Relaxed point defects in MgSiAs2 (I-42d)

Each is one defect in a periodic cell, named by the atoms that it adds and removes. Nearby atoms may have rearranged, and its site needn't be the most stable one. Unless it was free, the lattice is the bulk crystal's, which may come from another functional.

As in place of one Si atom (As49Mg24Si23, charge +1), relaxed in r2SCAN:
96
Lattice="-5.9171 5.9171 -10.6879 -8.8757 -8.8757 -5.3439 -8.8757 8.8757 5.3439" pbc="T T T"
As -13.089 -1.483 -14.725
Mg -14.742 0.03 -13.409
As -13.277 -4.279 -12.099
As -19.233 1.694 -12.025
As -13.31 1.7 -12.026
Mg -11.815 0.026 -10.71
Si -14.79 2.961 -10.69
Si -8.88 2.952 -10.705
Mg -17.751 5.918 -10.685
Mg -11.834 5.91 -10.686
As -10.13 -4.434 -9.355
As -16.056 1.474 -9.363
As -10.137 1.486 -9.35
As -7.617 4.439 -9.378
As -16.055 7.393 -9.354
As -13.475 -1.452 -9.277
As -19.447 4.421 -9.345
As -13.532 4.438 -9.349
As -10.139 7.408 -9.343
Mg -5.959 2.924 -8.069
Mg -11.798 -3.004 -7.968
Si -14.818 0.024 -7.988
Si -8.875 0.001 -8.022
Mg -17.74 2.956 -8.012
Mg -11.829 2.967 -8.023
Si -20.684 5.945 -8.043
Si -14.792 5.919 -8.013
Si -8.896 5.888 -8.041
Mg -17.746 8.875 -8.021
Mg -11.843 8.881 -8.01
As -7.425 7.234 -6.755
As -10.352 -7.18 -6.688
As -16.264 -1.259 -6.653
As -10.354 -1.258 -6.682
As -13.298 1.267 -6.69
As -7.393 1.26 -6.684
As -10.345 4.648 -6.668
As -16.268 4.652 -6.681
As -19.232 7.186 -6.677
As -13.309 7.18 -6.683
As -16.266 10.564 -6.68
Mg -8.892 2.925 -5.361
Si -11.839 11.835 -5.353
Si -11.822 -5.924 -5.342
Mg -8.874 -2.955 -5.342
Si -11.835 -0.004 -5.34
Si -5.917 -0.005 -5.349
Mg -20.677 2.938 -5.321
Mg -14.793 2.96 -5.344
Si -17.746 5.919 -5.349
Si -11.838 5.915 -5.346
As -5.914 5.915 -5.347
Mg -14.789 8.87 -5.345
Mg -8.903 8.89 -5.321
As -10.574 -4.44 -4.001
As -13.095 -1.48 -4.005
As -7.181 -1.475 -4.007
As -16.485 1.482 -4.005
As -10.573 1.472 -4.002
As -4.652 1.481 -4.017
As -13.093 4.433 -4.01
As -16.488 7.396 -4.009
As -10.578 7.394 -4.007
As -13.09 10.355 -4.01
As -7.233 4.409 -3.934
Si -11.835 -2.957 -2.665
Si -5.914 -2.955 -2.677
Mg -14.791 0.003 -2.672
Mg -8.881 -0.01 -2.67
Mg -2.957 -0.004 -2.675
Si -17.744 2.963 -2.671
Si -11.833 2.957 -2.672
Mg -14.789 5.919 -2.677
Si -11.833 8.879 -2.666
Si -5.889 2.936 -2.645
Mg -8.908 5.965 -2.62
As -10.359 -1.698 -1.33
As -4.439 -1.692 -1.342
As -13.309 1.694 -1.336
As -7.404 1.692 -1.339
As -16.273 4.233 -1.34
As -10.35 4.217 -1.341
As -4.44 4.218 -1.313
As -13.309 7.61 -1.336
As -10.344 10.14 -1.344
Si -14.787 2.97 -0.016
Si -8.877 2.96 0.005
Mg -11.836 5.912 0
Mg -5.918 5.915 0.025
Si -8.88 8.882 0.012
As -13.53 4.433 1.338
As -7.619 4.437 1.339
As -10.143 7.393 1.332
Si -8.879 5.918 2.673
As -7.395 7.181 3.999
Mg -8.873 8.873 5.322
